Relaxed surfaces of MnMg3NiCo (F-43m)

Miller indices refer to the conventional cell with roughly a = 11.4 Å. A slab's termination, or an adsorbate's site, needn't be the most stable one. Unless it was free, the lattice is the bulk crystal's, which may come from another functional.

A (111) slab (16 Co, 48 Mg, 16 Mn and 16 Ni atoms), relaxed in r2SCAN with the first 40 atoms held:
96
Lattice="8.1069 0 0 0 14.1019 0 0 0 27.1405" pbc="T T F"
Co 0 4.802 11.199
Co 4.053 11.853 11.199
Mg 4.053 0.581 11.688
Mg 2.432 3.383 11.675
Mg 5.674 3.383 11.675
Mg 0 7.632 11.688
Mg 1.621 10.434 11.675
Mg 6.486 10.434 11.675
Ni 1.284 0.861 11.884
Ni 6.823 0.861 11.884
Ni 4.053 5.633 11.853
Ni 2.769 7.912 11.884
Ni 5.338 7.912 11.884
Ni 0 12.684 11.853
Mg 0 2.938 13.344
Mg 1.604 5.733 13.347
Mg 6.502 5.733 13.347
Mg 4.053 9.989 13.344
Mg 2.449 12.784 13.347
Mg 5.658 12.784 13.347
Mn 0 0.068 13.793
Mn 4.053 7.119 13.793
Mg 2.432 1.519 14.328
Mg 5.674 1.519 14.328
Mg 4.053 4.321 14.316
Mg 1.621 8.57 14.328
Mg 6.486 8.57 14.328
Mg 0 11.372 14.316
Co 0 1.552 15.825
Co 2.826 6.445 15.808
Co 5.28 6.445 15.808
Co 4.053 8.603 15.825
Co 1.227 13.496 15.808
Co 6.88 13.496 15.808
Mg 1.604 3.889 15.973
Mg 6.502 3.889 15.973
Mg 0 6.684 15.976
Mg 2.449 10.94 15.973
Mg 5.658 10.94 15.973
Mg 4.053 13.735 15.976
Mn 0 4.728 7.152
Mn 4.053 11.779 7.152
Mg 0 1.972 7.786
Mg 2.376 6.152 7.799
Mg 5.73 6.152 7.799
Mg 4.053 9.023 7.786
Mg 1.677 13.203 7.799
Mg 6.43 13.203 7.799
Co 1.222 4.054 9.161
Co 6.885 4.054 9.161
Co 0 6.218 9.221
Co 2.832 11.105 9.161
Co 5.275 11.105 9.161
Co 4.053 13.269 9.221
Mg 2.478 1.519 9.324
Mg 5.629 1.519 9.324
Mg 4.053 4.254 9.318
Mg 1.576 8.57 9.324
Mg 6.531 8.57 9.324
Mg 0 11.305 9.318
Ni 0 0.055 9.683
Ni 4.053 7.106 9.683
Mn 0 2.393 10.506
Mn 4.053 9.444 10.506
Mn 2.033 6.017 10.557
Mn 6.074 6.017 10.557
Mn 2.02 13.068 10.557
Mn 6.087 13.068 10.557
Ni 4.053 2.447 16.29
Ni 0 9.498 16.29
Mn 2.016 1.338 17.139
Mn 6.09 1.338 17.139
Mn 4.053 4.781 17.098
Mn 2.037 8.389 17.139
Mn 6.07 8.389 17.139
Mn 0 11.832 17.098
Co 0 0.141 17.948
Co 4.053 7.192 17.948
Mg 1.606 5.75 18.333
Mg 6.501 5.75 18.333
Mg 2.447 12.801 18.333
Mg 5.66 12.801 18.333
Ni 4.053 0.996 18.386
Mg 0 2.961 18.359
Ni 2.817 3.208 18.434
Ni 5.29 3.208 18.434
Ni 0 8.047 18.386
Mg 4.053 10.012 18.359
Ni 1.236 10.259 18.434
Ni 6.871 10.259 18.434
Mg 1.909 1.219 19.884
Mg 6.198 1.219 19.884
Mg 4.053 5.018 19.884
Mg 2.145 8.27 19.884
Mg 5.962 8.27 19.884
Mg 0 12.069 19.884

A (111) slab (16 Co, 48 Mg, 16 Mn and 16 Ni atoms, net moment 0.8 μB), relaxed in r2SCAN with the first 38 atoms held:
96
Lattice="8.1069 0 0 0 14.1019 0 0 0 27.5867" pbc="T T F"
Mg 0 2.971 11.688
Mg 1.621 5.773 11.675
Mg 6.486 5.773 11.675
Mg 4.053 10.022 11.688
Mg 2.432 12.824 11.675
Mg 5.674 12.824 11.675
Ni 4.053 0.972 11.853
Ni 2.769 3.251 11.884
Ni 5.338 3.251 11.884
Ni 0 8.023 11.853
Ni 1.284 10.302 11.884
Ni 6.823 10.302 11.884
Mg 1.604 1.073 13.347
Mg 6.502 1.073 13.347
Mg 4.053 5.328 13.344
Mg 2.449 8.124 13.347
Mg 5.658 8.124 13.347
Mg 0 12.379 13.344
Mn 4.053 2.459 13.793
Mn 0 9.51 13.793
Mg 1.621 3.909 14.328
Mg 6.486 3.909 14.328
Mg 0 6.711 14.316
Mg 2.432 10.96 14.328
Mg 5.674 10.96 14.328
Mg 4.053 13.762 14.316
Co 2.826 1.785 15.808
Co 5.28 1.785 15.808
Co 4.053 3.943 15.825
Co 1.227 8.835 15.808
Co 6.88 8.835 15.808
Co 0 10.994 15.825
Mg 0 2.024 15.976
Mg 2.449 6.279 15.973
Mg 5.658 6.279 15.973
Mg 4.053 9.075 15.976
Mg 1.604 13.33 15.973
Mg 6.502 13.33 15.973
Mn 4.053 7.122 7.15
Mg 2.263 1.401 7.795
Mg 5.844 1.401 7.795
Mg 4.053 4.346 7.774
Mg 1.672 8.562 7.792
Mg 6.435 8.562 7.792
Mg 0 11.573 7.771
Co 2.835 6.442 9.161
Co 5.272 6.442 9.161
Co 4.053 8.603 9.225
Co 1.192 13.481 9.211
Co 6.915 13.481 9.211
Co 0 1.511 9.275
Mg 1.584 3.89 9.312
Mg 6.523 3.89 9.312
Mg 0 6.642 9.309
Mg 2.469 10.972 9.315
Mg 5.638 10.972 9.315
Mg 4.053 13.698 9.308
Ni 4.053 2.437 9.648
Ni 0 9.512 9.678
Mn 4.053 4.772 10.496
Mn 0 11.827 10.521
Mn 2.048 1.346 10.554
Mn 6.059 1.346 10.554
Mn 2.016 8.407 10.555
Mn 6.091 8.407 10.555
Co 4.053 7.183 11.224
Co 0 0.146 11.273
Ni 4.053 11.892 16.279
Ni 0 4.84 16.358
Mn 4.053 0.122 17.088
Mn 0 7.162 17.128
Mn 2.02 10.784 17.129
Mn 6.087 10.784 17.129
Mn 2.021 3.723 17.164
Mn 6.086 3.723 17.164
Co 4.053 2.502 17.91
Co 0 9.594 17.917
Mg 1.603 1.072 18.309
Mg 6.504 1.072 18.309
Mg 4.053 5.372 18.32
Mg 2.464 8.158 18.309
Mg 5.643 8.158 18.309
Mg 0 12.41 18.349
Ni 4.053 10.445 18.376
Ni 2.816 12.652 18.424
Ni 5.291 12.652 18.424
Ni 0 3.383 18.502
Ni 1.271 5.617 18.518
Ni 6.836 5.617 18.518
Mg 2.402 3.447 19.847
Mg 5.705 3.447 19.847
Mg 4.053 0.382 19.855
Mg 0 7.678 19.868
Mg 1.904 10.659 19.868
Mg 6.203 10.659 19.868
Mn 0 4.874 20.437

A (110) slab (16 Co, 48 Mg, 16 Mn and 16 Ni atoms), relaxed in r2SCAN:
96
Lattice="8.1069 0 0 0 11.5387 0 0 0 31.3783" pbc="T T F"
Mg 1.662 5.913 7.273
Mg 6.445 5.913 7.273
Mg 2.035 8.901 7.402
Mg 6.071 8.901 7.402
Mn 4.053 4.316 7.52
Co 4.053 6.781 8.37
Ni 0 7.661 8.416
Mg 0 0.336 9.532
Mg 4.053 2.347 9.619
Co 2.843 4.884 9.566
Co 5.263 4.884 9.566
Mg 0 5.115 9.589
Mg 4.053 9.298 9.591
Mn 2.025 7.269 9.697
Mn 6.082 7.269 9.697
Ni 1.226 9.535 9.719
Ni 6.881 9.535 9.719
Co 4.053 6.648 10.861
Ni 0 7.652 10.987
Mg 1.596 2.86 11.16
Mg 6.511 2.86 11.16
Mg 2.428 11.51 11.212
Mg 5.679 11.51 11.212
Mn 4.053 4.273 11.623
Mn 0 10.012 11.707
Mg 1.617 5.732 12.055
Mg 6.49 5.732 12.055
Mg 2.458 8.643 12.099
Mg 5.649 8.643 12.099
Ni 4.053 1.916 12.318
Co 0 0.876 12.404
Mn 2.031 1.481 13.633
Mn 6.076 1.481 13.633
Mg 0 3.459 13.643
Ni 2.777 3.806 13.639
Ni 5.33 3.806 13.639
Mg 4.053 6.35 13.663
Mg 0 8.023 13.704
Co 1.232 10.647 13.692
Co 6.875 10.647 13.692
Mg 4.053 10.936 13.664
Co 0 0.887 14.89
Ni 4.053 1.93 14.92
Mg 1.624 5.759 15.292
Mg 6.482 5.759 15.292
Mg 2.446 8.646 15.293
Mg 5.661 8.646 15.293
Mn 4.053 4.265 15.666
Mn 0 10.034 15.713
Mg 1.608 2.876 16.086
Mg 6.499 2.876 16.086
Mg 2.429 11.528 16.086
Mg 5.678 11.528 16.086
Co 4.053 6.657 16.489
Ni 0 7.699 16.459
Mg 0 0.581 17.715
Mg 4.053 2.253 17.674
Co 2.821 4.877 17.687
Co 5.285 4.877 17.687
Mg 0 5.167 17.714
Mn 2.022 7.25 17.746
Mn 6.085 7.25 17.746
Mg 4.053 9.229 17.735
Ni 1.277 9.576 17.74
Ni 6.83 9.576 17.74
Co 4.053 6.646 18.975
Ni 0 7.685 19.061
Mg 1.596 2.874 19.28
Mg 6.511 2.874 19.28
Mg 2.437 11.501 19.323
Mg 5.67 11.501 19.323
Mn 4.053 4.243 19.671
Mn 0 10.042 19.756
Mg 1.625 5.74 20.167
Mg 6.482 5.74 20.167
Mg 2.458 8.629 20.219
Mg 5.649 8.629 20.219
Ni 4.053 1.883 20.391
Co 0 0.879 20.517
Mn 2.028 1.5 21.682
Mn 6.079 1.5 21.682
Ni 2.828 3.766 21.659
Ni 5.279 3.766 21.659
Mg 0 3.529 21.788
Mg 4.053 6.106 21.846
Mg 0 8.117 21.76
Co 1.21 10.653 21.812
Co 6.897 10.653 21.812
Mg 4.053 10.885 21.789
Co 0 1.012 23.009
Ni 4.053 1.891 22.962
Mn 0 10.085 23.859
Mg 2.018 3.132 23.976
Mg 6.089 3.132 23.976
Mg 2.392 0.144 24.106
Mg 5.715 0.144 24.106
